Relaxed surfaces of Sr5Sn2P6 (Pbam)

Miller indices refer to the conventional cell with roughly a = 12.2 Å, b = 13.9 Å, c = 4.1 Å. A slab's termination, or an adsorbate's site, needn't be the most stable one. Unless it was free, the lattice is the bulk crystal's, which may come from another functional.

A (100) slab (24 P, 8 Sn and 20 Sr atoms), relaxed in r2SCAN:
52
Lattice="8.2919 0 0 0 13.9182 0 0 0 27.6338" pbc="T T F"
Sr 0 6.804 7.942
P 2.088 12.508 8.726
P 6.204 12.508 8.726
Sr 4.146 10.256 9.101
Sr 0 10.411 9.246
P 4.146 4.137 9.318
P 0 4.236 9.289
Sr 0 0.814 9.406
Sr 4.146 0.849 9.41
P 2.037 7.995 9.67
P 6.255 7.995 9.67
Sn 2.167 5.49 10.234
Sn 6.125 5.49 10.234
Sn 2.089 12.465 11.215
Sn 6.203 12.465 11.215
P 2.072 1.032 11.764
P 6.22 1.032 11.764
Sr 0 7.884 12.214
Sr 4.146 7.911 12.22
P 0 11.226 12.189
P 4.146 11.192 12.176
Sr 0 3.414 12.329
Sr 4.146 3.388 12.361
P 2.083 5.564 12.764
P 6.209 5.564 12.764
Sr 0 0.011 13.815
Sr 4.146 13.907 13.819
P 2.063 8.354 14.87
P 6.229 8.354 14.87
Sr 0 10.531 15.273
Sr 4.146 10.504 15.305
P 4.146 2.692 15.445
Sr 0 6.007 15.414
Sr 4.146 6.034 15.42
P 0 2.727 15.458
P 2.074 12.887 15.87
P 6.218 12.887 15.87
Sn 2.057 1.453 16.419
Sn 6.235 1.453 16.419
Sn 1.979 8.428 17.4
Sn 6.313 8.428 17.4
P 2.109 5.923 17.964
P 6.183 5.923 17.964
Sr 0 13.069 18.224
Sr 4.146 13.104 18.228
P 4.146 9.683 18.345
P 0 9.781 18.316
Sr 4.146 3.507 18.388
Sr 0 3.662 18.532
P 2.058 1.41 18.908
P 6.234 1.41 18.908
Sr 4.146 7.114 19.692

A (100) slab (12 P, 4 Sn and 10 Sr atoms), relaxed in r2SCAN with the first 11 atoms held:
26
Lattice="4.1459 0 0 0 13.9182 0 0 0 26.6586" pbc="T T F"
Sn 2.073 12.481 11.176
P 2.073 1.037 11.724
P 0 11.242 12.16
Sr 0 7.927 12.264
Sr 0 3.343 12.362
P 2.073 5.501 12.842
Sr 0 0 13.817
P 2.073 8.417 14.792
Sr 0 10.575 15.272
Sr 0 5.991 15.37
P 0 2.677 15.474
Sr 0 6.684 7.806
P 2.073 12.529 8.669
Sr 0 10.445 9.161
P 0 4.179 9.287
Sr 0 0.824 9.39
P 2.073 7.895 9.516
Sn 2.073 5.393 10.359
P 2.073 12.896 15.825
Sn 2.073 1.45 16.441
Sn 2.073 8.336 17.453
P 2.073 5.81 17.677
P 0 9.684 18.216
Sr 0 13.024 18.24
Sr 0 3.687 18.54
P 2.073 1.394 18.913

A (010) slab (12 P, 4 Sn and 10 Sr atoms), relaxed in r2SCAN:
26
Lattice="4.1459 0 0 0 12.2338 0 0 0 29.5916" pbc="T T F"
Sr 0 4.623 7.757
P 0 1.848 8.538
P 2.073 5.353 9.578
Sn 2.073 2.755 9.83
P 2.073 9.976 10.373
Sr 0 7.747 10.59
Sr 0 12.068 10.969
P 2.073 2.142 12.236
Sr 0 4.587 12.373
Sn 2.073 9.532 12.822
P 2.073 6.983 12.954
P 0 10.516 14.029
Sr 0 1.385 14.496
Sr 0 7.502 15.095
P 0 4.399 15.563
P 2.073 0.866 16.638
Sn 2.073 3.416 16.77
Sr 0 10.704 17.218
P 2.073 8.258 17.355
Sr 0 5.951 18.622
Sr 0 1.63 19.002
P 2.073 3.859 19.219
Sn 2.073 8.872 19.762
P 2.073 11.47 20.014
P 0 7.965 21.053
Sr 0 10.74 21.835

A (110) slab (24 P, 8 Sn and 20 Sr atoms), relaxed in r2SCAN:
52
Lattice="4.1459 0 0 0 18.5306 0 0 0 36.3668" pbc="T T F"
Sr 0 16.399 8.052
P 2.073 14.696 9.004
Sr 0 5.586 9.916
P 0 18.023 10.53
P 2.073 3.509 10.673
Sn 2.073 16.49 10.837
Sr 0 13.564 11.091
P 2.073 7.305 11.268
Sr 0 2.191 12.332
Sn 2.073 5.166 12.589
P 2.073 15.076 12.882
P 0 11.254 13.07
Sr 0 8.165 13.272
Sr 0 17.311 13.723
P 0 4.864 14.114
P 2.073 0.902 14.485
Sn 2.073 10.921 14.596
Sr 0 13.824 14.894
P 2.073 8.658 15.694
Sr 0 2.535 16.362
P 2.073 12.491 16.571
Sn 2.073 17.997 16.597
Sr 0 6.534 16.741
P 0 16.416 16.692
Sr 0 10.321 17.568
P 2.073 4.592 17.908
P 2.073 1.108 18.459
Sr 0 13.91 18.799
Sr 0 17.696 19.625
P 0 7.814 19.675
Sn 2.073 6.234 19.769
P 2.073 11.739 19.796
Sr 0 3.165 20.005
P 2.073 15.572 20.673
Sr 0 10.406 21.473
Sn 2.073 13.31 21.771
P 2.073 4.798 21.882
P 0 0.836 22.253
Sr 0 6.919 22.643
Sr 0 16.065 23.095
P 0 12.976 23.297
P 2.073 9.155 23.484
Sn 2.073 0.534 23.777
Sr 0 3.509 24.034
P 2.073 16.925 25.099
Sr 0 10.667 25.276
Sn 2.073 7.741 25.53
P 2.073 2.191 25.693
P 0 6.207 25.836
Sr 0 0.113 26.451
P 2.073 9.534 27.363
Sr 0 7.831 28.315
